Relaxed structures: amorphous SiO2/HfO2 with an oxide layer of 50% Ac and 50% Nb

Each slab has the added oxide between SiO2 below and HfO2 above. Learned potentials melted, quenched and relaxed it. DFT then relaxed only its middle, for up to 12 steps.

A slab (Ac4Hf24Nb4O112Si24), relaxed in r2SCAN:
168
Lattice="10.5 0 0 0 10.5 0 0 0 30" pbc="T T F"
O 7.008 1.477 5.333
O 7.602 4.289 5.366
O 7.91 9.407 5.419
O 3.692 1.853 5.534
O 3.615 4.779 5.634
O 8.846 6.849 5.592
O 2.352 7.379 5.709
O 5.194 10.15 5.737
O 0.074 8.82 5.942
O 2.514 9.981 6.035
Si 6.789 10.482 5.978
Si 7.038 2.917 6.103
Si 9.007 8.393 6.144
Si 7.943 5.652 6.239
Si 3.836 0.393 6.287
Si 3.943 3.288 6.288
Si 1.629 8.667 6.43
Si 2.973 6.073 6.456
O 5.534 3.272 6.644
O 6.534 6.389 6.551
O 1.665 5.462 7.208
O 8.116 2.613 7.269
O 2.869 3.189 7.518
O 4.109 6.675 7.462
O 8.678 5.124 7.603
O 6.96 10.434 7.598
O 8.649 8.45 7.743
O 0.127 3.354 7.821
O 3.984 0.674 7.893
Si 5.672 6.67 7.882
Si 1.584 4.051 7.986
Si 9.042 3.619 8.117
O 1.655 8.47 8.056
Si 7.398 9.168 8.519
O 6.181 8.06 8.578
O 5.913 5.393 8.85
Si 3.628 0.658 9.454
O 1.802 4.177 9.639
Si 1.822 8.784 9.624
O 8.851 3.623 9.71
O 2.283 10.328 9.762
O 3.366 2.136 9.941
O 7.702 9.707 9.96
O 3 7.834 10.202
O 4.857 0.077 10.329
Si 5.568 5.242 10.429
O 0.384 8.681 10.38
Si 2.916 3.498 10.621
O 4.228 4.42 10.662
O 7.45 1.808 10.85
Si 8.017 3.31 11.04
O 5.303 6.689 11.114
Si 7.736 0.247 11.185
O 6.765 4.392 11.193
Si 3.893 7.478 11.532
O 9.26 0.045 11.657
Si 10.175 9.199 11.745
Si 4.987 10.335 11.941
O 2.586 3.12 12.187
O 4.34 8.889 12.243
O 6.585 10.331 12.235
O 8.871 3.439 12.395
O 9.266 8.032 12.375
O 3.04 6.595 12.524
O 4.237 1.053 12.734
O 0.861 9.63 12.754
Si 3.445 2.362 13.363
O 10.383 1.681 13.613
O 8.392 5.871 13.605
Si 9.083 7.271 13.807
Si 9.454 2.982 13.875
Ac 6.476 4.733 14.076
O 4.456 3.303 14.194
Nb 0.997 0.255 14.276
O 2.498 1.705 14.547
O 10.497 4.013 14.629
O 5.363 6.989 14.63
O 2.584 9.663 14.637
Ac 2.471 7.096 14.728
O 10.459 7.282 14.653
O 8.15 2.82 14.829
O 8.03 8.151 14.806
O 5.656 9.938 14.753
Nb 6.223 8.315 15.538
O 10.332 10.271 15.539
Hf 4.027 0.095 15.696
O 2.623 4.678 15.702
Nb 0.937 3.893 16.294
O 4.981 1.705 16.494
Hf 4.134 3.492 16.55
O 5.814 4.605 16.509
O 4.386 8.823 16.635
O 1.583 8.054 16.837
O 0.02 2.253 16.897
Ac 9.686 8.285 16.852
O 2.378 0.233 17.125
Ac 7.851 1.551 17.056
O 7.162 9.653 17.146
O 6.547 7.181 17.197
O 0.451 5.366 17.269
O 2.296 2.845 17.355
Hf 2.808 8.702 18.144
Nb 1.3 1.265 18.26
Hf 5.973 5.485 18.438
O 10.087 0.265 18.555
O 4.372 4.1 18.571
Hf 6.081 8.695 18.664
O 4.344 7.259 18.755
O 9.537 7.024 18.91
O 4.623 10.115 18.884
O 7.404 4.349 19.09
O 10.309 3.696 19.198
Hf 0.465 5.606 19.352
O 7.911 1.701 19.49
O 1.828 7.354 19.454
O 1.96 10.068 19.471
O 2.33 1.989 19.753
O 6.694 6.95 19.758
O 7.566 9.281 19.915
Hf 9.044 0.163 20.344
Hf 8.762 3.427 20.327
Hf 3.549 3.586 20.398
O 2.14 5.049 20.411
Hf 3.586 0.194 20.48
Hf 8.491 7.378 20.537
Hf 3.416 6.865 20.555
O 4.68 5.287 20.936
O 9.599 5.473 20.948
O 4.598 1.903 20.99
O 4.251 8.771 21.02
O 9.826 8.862 21.03
O 9.907 1.825 21.069
O 3.362 0.103 22.633
O 8.612 0.086 22.632
O 3.363 3.597 22.626
O 8.612 3.587 22.627
O 3.362 7.105 22.629
O 8.612 7.089 22.63
O 0.641 0.096 22.828
O 5.891 0.094 22.825
O 0.641 3.594 22.828
O 5.891 3.594 22.822
O 0.639 7.099 22.829
O 5.891 7.097 22.824
Hf 4.776 1.845 23.111
Hf 10.027 1.843 23.113
Hf 4.779 5.346 23.108
Hf 10.029 5.343 23.113
Hf 4.775 8.846 23.115
Hf 10.025 8.846 23.116
Hf 2.112 0.099 24.219
Hf 7.361 0.089 24.216
Hf 2.117 3.596 24.214
Hf 7.364 3.589 24.212
Hf 2.114 7.099 24.216
Hf 7.362 7.089 24.215
O 0.966 1.848 24.644
O 6.215 1.842 24.639
O 8.656 1.838 24.585
O 3.41 1.852 24.588
O 0.972 5.348 24.639
O 3.412 5.349 24.58
O 6.219 5.343 24.636
O 8.661 5.333 24.585
O 6.214 8.842 24.643
O 8.656 8.834 24.59
O 0.965 8.851 24.645
O 3.407 8.85 24.59

A slab (Ac4Hf24Nb4O112Si24), relaxed in r2SCAN:
168
Lattice="10.5 0 0 0 10.5 0 0 0 30" pbc="T T F"
O 9.705 2.914 5.343
O 0.666 5.363 5.261
O 2.442 7.147 5.631
O 4.953 0.424 5.702
O 10.183 0.298 5.77
O 7.594 1.298 5.781
O 0.193 8.203 5.867
O 2.316 9.972 5.868
Si 9.18 1.547 6.12
Si 10.303 4.247 6.077
O 4.221 5.457 6.109
Si 0.956 6.766 6.085
O 5.508 2.968 6.237
O 4.506 8.368 6.33
Si 0.749 9.684 6.333
Si 6.073 1.426 6.384
O 6.653 5.391 6.375
Si 3.874 9.891 6.404
O 9.153 5.271 6.535
Si 3.725 6.947 6.567
Si 5.353 4.503 6.754
O 0.578 3.699 7.398
Si 7.882 5.614 7.38
O 9.308 1.839 7.718
O 0.909 6.389 7.684
O 6.154 0.969 7.949
O 7.91 7.113 8.031
O 0.769 9.697 7.967
O 3.804 10.355 7.969
O 3.369 6.848 8.163
O 5.13 4.514 8.375
Si 10.492 2.656 8.493
O 7.689 4.542 8.601
Si 4.909 0.551 8.918
O 1.204 1.643 8.871
Si 2.011 6.292 8.869
Si 0.678 0.135 9.265
O 2.549 4.891 9.504
Si 6.298 4.875 9.461
O 4.306 1.864 9.643
Si 7.861 7.253 9.647
O 9.638 0.176 9.845
O 10.071 3.349 9.893
O 6.43 6.485 9.898
O 1.29 7.058 10.136
O 5.279 10.039 10.093
O 7.777 8.754 10.221
O 9.152 6.528 10.367
O 1.606 10.096 10.467
O 6.027 4.256 10.917
Si 8.87 9.766 10.963
Si 2.767 4.576 11.087
Si 10.47 7.162 11.1
Si 4.184 1.809 11.243
Si 0.2 3.281 11.4
O 10.072 8.722 11.409
O 3.395 3.175 11.547
O 0.977 1.877 11.608
O 1.24 4.523 11.604
Si 1.697 0.467 11.847
O 3.885 5.593 11.756
Ac 5.007 8.612 11.902
O 3.316 0.612 11.953
O 5.552 1.743 12.096
Si 5.425 5.089 12.226
O 8.199 10.497 12.194
O 9.595 3.408 12.536
O 6.17 6.421 12.702
O 0.279 6.795 12.659
O 2.712 8.244 12.967
O 1.056 10.304 13.163
O 5.469 4.006 13.44
Si 5.542 2.374 13.591
Nb 1.014 8.396 13.567
O 6.266 9.268 13.89
O 1.342 3.499 14.212
O 4.093 1.958 14.306
O 9.117 8.845 14.261
Nb 7.945 10.263 14.284
O 6.669 1.772 14.506
Nb 9.788 3.14 14.46
O 9.245 1.394 14.63
O 8.43 4.253 14.745
Ac 7.645 6.621 14.87
Nb 2.835 3.056 15.188
O 1.279 8.084 15.341
O 3.814 4.422 15.852
O 7.344 10.232 16.058
O 5.632 7.078 16.213
Ac 4.997 9.311 16.291
O 10.366 3.49 16.434
O 9.596 6.52 16.436
O 2.071 2.015 16.527
O 7.033 5.019 16.912
Ac 6.96 2.249 17.024
Hf 1.055 7.028 17.121
Si 0.667 2.414 17.348
Hf 4.831 5.579 17.331
O 2.996 6.552 17.252
O 10.253 1.093 17.442
O 5.213 0.681 17.764
Hf 8.805 5.277 17.863
O 5.057 3.571 18.15
O 0.465 5.498 18.353
O 0.812 8.524 18.399
O 8.561 3.376 18.577
O 1.273 2.926 18.777
O 4.836 8.782 18.775
O 8.513 9.278 18.859
Hf 10.138 10.352 18.975
O 8.095 6.402 19.265
O 4.956 5.795 19.425
Hf 5.209 0.201 19.639
O 1.597 0.088 19.724
O 6.873 1.365 19.813
O 3.855 1.668 20.12
Hf 4.828 3.651 20.077
Hf 1.113 5.305 20.214
O 2.653 6.802 20.23
O 9.983 1.421 20.285
Hf 4.664 7.605 20.346
Hf 8.483 7.984 20.331
Hf 1.692 1.935 20.437
Hf 8.367 2.653 20.4
Hf 1.494 8.456 20.381
O 10.496 6.88 20.577
O 2.883 4.012 20.805
O 6.517 8.844 20.819
O 6.671 3.889 20.883
O 10.211 4.002 20.913
O 3.391 9.194 20.914
O 10.119 9.282 20.895
O 1.401 2.683 22.523
O 4.904 2.68 22.518
O 8.403 2.684 22.517
O 1.41 7.933 22.505
O 4.904 7.932 22.515
O 8.403 7.934 22.508
O 1.409 5.208 22.707
O 4.907 5.208 22.708
O 8.407 5.211 22.706
O 1.408 10.463 22.701
O 4.909 10.459 22.714
O 8.406 10.461 22.709
Hf 3.158 4.092 23.001
Hf 6.657 4.094 22.997
Hf 10.156 4.096 23.002
Hf 3.156 9.345 22.993
Hf 6.657 9.346 22.999
Hf 10.157 9.349 22.987
Hf 1.406 1.428 24.103
Hf 4.908 1.431 24.103
Hf 8.407 1.432 24.101
Hf 1.41 6.685 24.091
Hf 4.908 6.679 24.098
Hf 8.408 6.684 24.094
O 3.153 0.282 24.522
O 6.66 0.283 24.529
O 10.159 0.284 24.519
O 3.156 2.725 24.477
O 6.655 2.725 24.472
O 10.15 2.728 24.479
O 3.159 5.534 24.523
O 6.658 5.532 24.522
O 10.159 5.539 24.521
O 3.151 7.977 24.468
O 6.66 7.974 24.471
O 10.158 7.979 24.458

A slab (Ac4Hf24Nb4O112Si24), relaxed in r2SCAN:
168
Lattice="10.5 0 0 0 10.5 0 0 0 30" pbc="T T F"
O 9.567 7.525 5.174
O 6.724 8.22 5.153
O 1.742 6.793 5.63
O 4.538 7.1 5.673
Si 8.147 7.855 5.942
Si 5.357 8.448 6.091
Si 0.199 6.823 6.152
O 7.968 3.675 6.322
O 10.166 5.298 6.402
Si 3.17 6.574 6.402
O 4.016 9.436 6.433
O 6.979 1.038 6.615
O 5.403 3.307 6.603
O 3.407 5.007 6.654
O 8.493 9.266 6.724
O 7.877 6.436 6.787
Si 6.842 2.643 6.95
Si 8.683 5.002 7.008
O 6.141 8.973 7.448
Si 7.304 10.127 7.436
Si 4.506 4.257 7.569
O 0.11 7.643 7.554
O 3.148 7.397 7.807
Si 3.329 9.028 7.881
O 1.824 9.548 8.131
O 5.345 5.358 8.483
O 6.963 2.756 8.56
O 3.683 3.305 8.58
O 8.854 4.557 8.581
Si 0.592 8.653 8.718
O 7.638 0.006 8.962
O 9.391 1.949 9.208
O 4.172 9.455 9.197
O 10.077 9.801 9.201
Si 8.344 3.204 9.311
Si 9.037 0.408 9.65
Si 3.222 3.547 10.121
Si 5.149 5.769 10.051
O 0.868 7.791 10.089
O 4.744 7.274 10.308
O 1.637 3.772 10.392
Si 4.952 8.843 10.494
O 3.938 4.888 10.647
O 6.501 5.447 10.845
O 10.089 5.568 10.824
O 6.524 9.115 10.754
O 8.095 3.424 10.878
O 3.777 2.317 11.01
O 6.16 1.123 11.113
O 8.665 0.257 11.216
Si 0.263 7.005 11.407
Si 0.757 4.628 11.461
Si 7.111 10.383 11.625
Si 7.112 4.307 11.799
Si 5.1 2.034 11.886
O 4.25 9.379 11.851
O 1.488 5.978 12.141
O 5.86 3.392 12.383
O 10 7.812 12.522
O 0.336 3.621 12.678
O 7.947 5.044 12.955
O 4.606 1.202 13.21
O 7.053 10.138 13.188
Si 3.985 10.164 13.215
O 2.376 10.258 13.246
O 8.182 2.288 13.338
Nb 9.888 2.26 13.742
O 0.01 0.419 13.851
Si 7.548 5.667 14.399
O 6.852 7.116 14.417
Ac 8.611 8.938 14.52
Si 1.33 10.154 14.452
O 4.468 9.446 14.578
Ac 1.326 5.582 14.832
O 2.326 3.168 15.081
O 6.571 4.629 15.142
O 0.938 8.731 15.103
O 9.02 6.009 15.157
Ac 6.519 2.186 15.256
O 9.896 2.851 15.429
O 3.24 6.187 15.622
O 1.924 0.382 15.791
O 8.383 0.688 15.754
Si 4.644 9.937 16.141
O 4.421 1.042 16.223
Ac 5.3 6.657 16.38
Nb 2.57 2.163 16.521
O 6.127 9.443 16.57
O 0.066 4.895 17.029
O 3.639 9.021 17.039
Nb 9.22 6.258 17.108
O 8.138 8.134 17.108
Hf 9.407 1.546 17.186
O 0.116 7.518 17.222
Hf 1.389 9.148 17.259
O 7.623 2.799 17.424
O 0.962 2.485 17.502
O 3.731 3.254 17.534
O 7.439 5.625 17.489
O 10.476 10.404 17.508
Nb 7.229 9.13 18.403
O 2.525 0.201 18.724
O 8.304 0.255 18.703
O 5.567 7.754 18.825
Hf 7.519 4.077 18.922
Hf 0.482 4.159 18.928
O 2.152 8.122 18.917
O 2.168 5.373 18.974
O 9.263 5.436 19.044
O 5.622 10.348 18.995
O 5.521 4.834 19.102
O 9.464 2.757 19.279
Hf 3.905 9.117 19.252
Hf 3.637 3.962 19.4
O 7.94 8.061 19.812
O 1.796 2.994 19.948
O 7.108 2.5 20.275
Hf 2.186 1.127 20.445
O 4.119 2.321 20.39
Hf 8.914 1.161 20.471
Hf 5.519 6.404 20.468
Hf 1.999 6.783 20.494
Hf 5.693 1.113 20.565
Hf 9.238 6.729 20.652
O 3.879 7.703 20.735
O 0.317 7.827 20.758
O 0.292 0.452 20.882
O 0.368 5.236 20.947
O 7.354 5.479 20.938
O 3.874 5.237 21.027
O 3.841 10.373 21
O 7.367 10.499 21.114
O 2.094 1.193 22.663
O 5.605 1.194 22.66
O 9.099 1.2 22.66
O 2.102 6.443 22.655
O 5.597 6.445 22.657
O 9.098 6.448 22.654
O 5.598 3.916 22.847
O 2.099 3.913 22.851
O 9.098 3.92 22.855
O 2.097 9.165 22.852
O 5.598 9.167 22.857
O 9.097 9.171 22.851
Hf 0.35 5.032 23.138
Hf 3.849 5.031 23.138
Hf 7.347 5.034 23.137
Hf 0.347 10.285 23.144
Hf 3.847 10.28 23.143
Hf 7.348 10.286 23.145
Hf 2.097 2.446 24.246
Hf 5.599 2.448 24.242
Hf 9.098 2.447 24.246
Hf 2.097 7.693 24.241
Hf 5.597 7.694 24.244
Hf 9.097 7.698 24.239
O 0.345 1.152 24.621
O 3.85 1.151 24.612
O 7.352 1.153 24.62
O 0.35 6.401 24.609
O 3.848 6.399 24.613
O 7.347 6.402 24.612
O 0.349 3.595 24.669
O 3.849 3.593 24.668
O 7.346 3.596 24.667
O 0.346 8.843 24.668
O 3.844 8.841 24.671
O 7.348 8.844 24.67

A slab (Ac4Hf24Nb4O112Si24), relaxed in r2SCAN:
168
Lattice="10.5 0 0 0 10.5 0 0 0 30" pbc="T T F"
O 8.241 4.316 5.231
O 5.349 4.508 5.364
O 0.232 5.026 5.35
O 10.277 2.437 5.753
O 2.716 5.594 5.764
O 0.695 7.567 5.821
Si 9.689 3.949 5.937
Si 6.854 4.629 6.046
O 0.072 10.287 5.999
O 8.18 1.117 6.193
Si 1.188 6.043 6.168
O 2.595 9.152 6.18
Si 3.985 4.705 6.289
O 5.634 1.477 6.413
O 3.477 3.138 6.528
Si 0.996 9.025 6.487
Si 9.772 1.103 6.551
O 6.851 6.189 6.556
O 5.046 8.304 6.992
Si 7.044 1.832 7.108
Si 4.295 1.884 7.225
O 6.988 3.467 7.197
Si 3.743 9.258 7.329
O 3.729 0.395 7.542
O 4.532 5.652 7.54
Si 5.669 6.847 7.495
O 9.613 4.097 7.564
O 0.929 5.877 7.779
O 0.747 9.041 8.098
O 9.845 1.242 8.202
O 7.288 1.22 8.604
O 4.702 2.615 8.61
Si 10.188 5.199 8.602
O 3.22 8.6 8.722
O 8.946 6.193 8.887
O 6.398 7.083 8.92
Si 8.735 0.797 9.261
Si 1.644 8.886 9.388
O 8.879 9.694 9.443
Si 7.706 6.563 9.828
O 0.157 4.696 10.023
Si 4.747 2.261 10.229
O 1.888 10.215 10.221
O 4.327 0.711 10.28
O 0.496 8.086 10.3
Si 9.517 8.752 10.618
O 9.157 1.485 10.659
O 7.049 5.428 10.78
O 8.299 7.697 10.814
O 6.127 2.377 11.078
O 3.686 3.161 11.072
O 2.308 5.832 11.149
Si 3.167 0.019 11.179
Ac 4.338 6.844 11.348
Si 0.987 4.978 11.402
O 3.86 9.229 11.795
O 1.261 3.457 11.9
O 9.621 9.681 11.942
Si 9.193 0.739 12.107
O 2.542 1.108 12.181
Si 2.645 2.72 12.283
Si 6.951 5.058 12.412
O 0.052 5.681 12.539
O 7.64 0.835 12.582
Si 6.718 2.24 12.616
O 7.647 3.61 12.747
O 5.384 4.977 12.732
O 7.66 6.336 13.108
O 10.149 1.448 13.185
O 4.684 7.422 13.589
O 2.928 3.054 13.831
O 5.849 1.935 13.916
Ac 5.574 9.625 13.859
Si 0.259 5.709 14.168
O 3.596 0.246 14.559
O 1.752 5.978 14.628
Si 8.011 6.892 14.608
O 10.283 4.2 14.697
Nb 10.285 2.357 14.848
O 9.618 6.708 14.785
Ac 4.086 5.532 14.906
O 7.524 8.387 14.971
Nb 3.179 1.71 15.509
O 7.099 5.836 15.514
O 8.875 1.875 15.792
O 1.252 1.788 15.85
O 4.287 3.176 15.91
O 6.531 10.468 16.198
Ac 6.51 2.405 16.521
O 5.463 7.782 16.66
O 3.871 0.903 17.14
Nb 6.755 8.942 17.155
O 8.186 4.314 17.41
O 5.415 4.693 17.394
Nb 6.996 5.748 17.43
O 8.157 7.528 17.428
O 7.856 9.66 18.731
O 5.387 9.428 18.779
O 7.938 2.251 18.946
O 5.311 2.463 18.886
O 10.472 5.967 18.891
O 5.621 6.509 18.903
O 10.409 9.466 18.948
O 10.465 2.436 18.955
O 2.81 2.61 18.992
O 2.987 6.024 18.966
Hf 4.009 0.777 19.116
O 2.825 9.446 19.06
Hf 4.117 4.197 19.159
O 8.011 5.877 19.249
Hf 9.342 7.704 19.191
Hf 9.347 0.731 19.339
Hf 9.324 4.172 19.272
Hf 4.083 7.81 19.371
Hf 1.466 5.973 20.429
Hf 1.443 2.495 20.488
Hf 6.669 2.471 20.477
Hf 1.397 9.471 20.497
Hf 6.665 9.557 20.489
O 5.522 0.717 20.647
O 5.587 4.34 20.551
Hf 6.601 6.138 20.628
O 0.351 4.25 20.696
O 0.334 7.698 20.69
O 0.289 0.72 20.763
O 8.08 7.859 20.841
O 2.801 0.786 20.888
O 8.137 4.046 20.95
O 2.889 4.269 20.925
O 5.46 7.892 20.931
O 8.095 0.662 20.961
O 2.813 7.707 20.973
O 1.697 2.493 22.621
O 6.947 2.487 22.622
O 1.696 5.988 22.621
O 6.946 5.991 22.621
O 1.695 9.487 22.62
O 6.945 9.489 22.622
O 4.225 2.488 22.819
O 9.476 2.488 22.817
O 4.225 5.99 22.816
O 9.474 5.984 22.818
O 4.226 9.489 22.818
O 9.472 9.487 22.818
Hf 3.113 0.738 23.102
Hf 8.361 0.738 23.104
Hf 3.111 4.239 23.104
Hf 8.361 4.236 23.104
Hf 3.111 7.74 23.103
Hf 8.36 7.735 23.103
Hf 0.449 2.488 24.207
Hf 5.699 2.488 24.208
Hf 0.448 5.985 24.207
Hf 5.697 5.989 24.206
Hf 0.447 9.486 24.205
Hf 5.699 9.488 24.209
O 1.745 0.74 24.573
O 4.553 0.738 24.633
O 6.996 0.741 24.579
O 9.804 0.738 24.63
O 1.745 4.241 24.579
O 4.552 4.24 24.631
O 6.993 4.239 24.576
O 9.802 4.236 24.634
O 1.746 7.738 24.578
O 4.554 7.741 24.63
O 6.996 7.739 24.579
O 9.804 7.736 24.628

A slab (Ac4Hf24Nb4O112Si24), relaxed in r2SCAN:
168
Lattice="10.5 0 0 0 10.5 0 0 0 30" pbc="T T F"
O 6.974 1.133 5.329
O 4.211 0.313 5.51
O 9.504 0.503 5.519
O 8.792 3.213 5.519
O 1.548 0.157 5.553
Si 8.408 1.641 5.918
O 10.424 8.464 6.047
Si 5.689 0.572 6.18
Si 2.854 0.858 6.225
O 9.564 5.928 6.167
Si 0.152 10.073 6.213
O 3.076 2.492 6.3
O 7.142 5.053 6.446
Si 8.686 4.574 6.464
O 6.045 9.573 6.674
Si 9.586 7.378 6.944
O 8.088 7.968 7.043
O 4.683 4.481 7.062
O 5.433 1.809 7.216
Si 4.251 2.934 7.362
Si 5.97 5.375 7.509
O 8.391 1.663 7.552
O 5.741 6.997 7.588
Si 6.633 8.383 7.587
O 2.651 0.529 7.835
O 0.215 10.229 7.848
O 0.504 2.255 7.891
O 9.149 4.119 7.958
Si 9.465 2.589 8.354
Si 1.196 0.878 8.469
O 10.138 7.206 8.477
O 3.826 2.789 8.902
O 6.43 4.784 8.945
O 6.766 9.087 9.029
O 1.952 6.783 9.84
O 9.485 2.339 9.934
O 3.986 4.939 9.882
Si 0.358 7.211 9.902
O 1.449 0.588 10.047
Si 5.446 5.532 10.126
Si 3.597 3.44 10.34
O 4.886 7.096 10.3
O 0.368 8.729 10.476
O 8.349 0.087 10.552
Si 7.272 9.363 10.565
Si 3.248 7.279 10.745
O 9.882 6.303 10.828
O 2.92 8.875 11.012
Si 1.507 9.743 10.997
Si 8.605 1.592 11.052
O 7.229 2.432 11.098
O 7.994 8.064 11.193
O 4.648 2.67 11.32
O 2.318 3.773 11.281
O 6.011 4.843 11.483
O 6.084 9.865 11.563
Si 6.069 3.232 11.823
Si 8.851 6.907 11.976
O 3.217 6.346 12.084
O 9.313 1.692 12.514
Si 2.545 4.882 12.514
O 1.092 10.307 12.454
O 7.892 5.955 12.789
O 1.04 5.231 12.984
O 9.943 7.452 13.083
Si 5.924 10.033 13.184
O 6.306 3.118 13.429
O 3.59 4.347 13.598
O 4.725 0.43 13.74
O 7.271 0.424 13.775
Nb 0.225 0.895 13.753
Si 0.461 6.475 13.849
O 6.025 8.595 13.91
Ac 5.849 6.081 14.025
O 1.621 1.859 14.266
O 1.659 7.459 14.289
Nb 7.695 2.139 14.497
Ac 3.925 2.324 14.964
O 9.527 2.362 15.002
O 10.174 10.165 14.997
O 10.333 5.692 15.149
O 7.85 4.078 15.371
Si 2.216 7.521 15.801
O 3.486 8.579 15.883
O 6.697 1.876 16.014
Nb 9.828 4.193 16.13
O 8.591 8.281 16.052
O 5.967 6.851 16.231
O 5.033 4.134 16.352
O 2.549 6.104 16.394
Ac 6.213 9.239 16.353
O 1.105 8.417 16.694
Nb 9.752 9.326 16.794
O 1.139 0.564 17.013
O 0.674 3.351 16.99
O 4.206 0.579 17.136
Hf 6.743 3.81 17.061
O 8.498 0.145 17.316
Hf 2.653 9.806 17.312
O 8.869 5.012 17.553
Ac 4.349 6.221 17.945
O 9.474 7.975 18.545
Hf 0.995 1.715 18.59
O 6.499 5.117 18.614
O 3.24 8.32 18.563
O 6.397 2.558 18.732
O 6.506 7.835 18.718
O 9.594 2.57 18.834
O 2.898 2.685 18.761
O 6.3 0.049 18.86
Hf 8.035 6.528 18.93
Hf 8.156 1.034 19.21
Hf 4.54 1.179 19.162
O 10.218 0.089 19.269
O 2.527 0.199 19.267
O 1.044 4.853 20.056
O 4.431 4.86 20.169
Hf 6.289 3.887 20.34
Hf 9.795 8.929 20.32
Hf 6.285 9.04 20.342
Hf 2.732 3.832 20.401
Hf 9.866 3.815 20.413
O 8.236 5.014 20.355
Hf 2.997 8.973 20.412
O 8.074 10.13 20.615
O 4.606 10.264 20.61
O 1.044 2.381 20.787
O 4.674 2.439 20.812
O 7.999 2.437 20.839
O 8.131 7.608 20.762
O 1.112 8.148 20.784
O 4.608 7.748 20.854
O 2.836 3.617 22.48
O 6.347 3.615 22.482
O 9.843 3.617 22.483
O 2.839 8.864 22.474
O 6.347 8.865 22.476
O 9.842 8.865 22.476
O 2.838 1.088 22.674
O 6.343 1.087 22.672
O 9.84 1.089 22.677
O 2.842 6.337 22.675
O 6.34 6.335 22.671
O 9.839 6.336 22.675
Hf 1.089 2.204 22.966
Hf 4.59 2.201 22.959
Hf 8.092 2.205 22.964
Hf 1.089 7.451 22.957
Hf 4.591 7.452 22.959
Hf 8.091 7.453 22.957
Hf 2.839 4.865 24.066
Hf 6.34 4.868 24.065
Hf 9.839 4.866 24.068
Hf 2.839 10.113 24.061
Hf 6.342 10.116 24.061
Hf 9.84 10.113 24.063
O 1.092 3.569 24.442
O 4.587 3.57 24.43
O 8.095 3.571 24.441
O 1.093 8.816 24.431
O 4.591 8.82 24.43
O 8.093 8.819 24.433
O 1.089 0.759 24.492
O 4.591 0.761 24.484
O 8.09 0.763 24.491
O 1.089 6.013 24.489
O 4.592 6.013 24.492
O 8.086 6.014 24.489
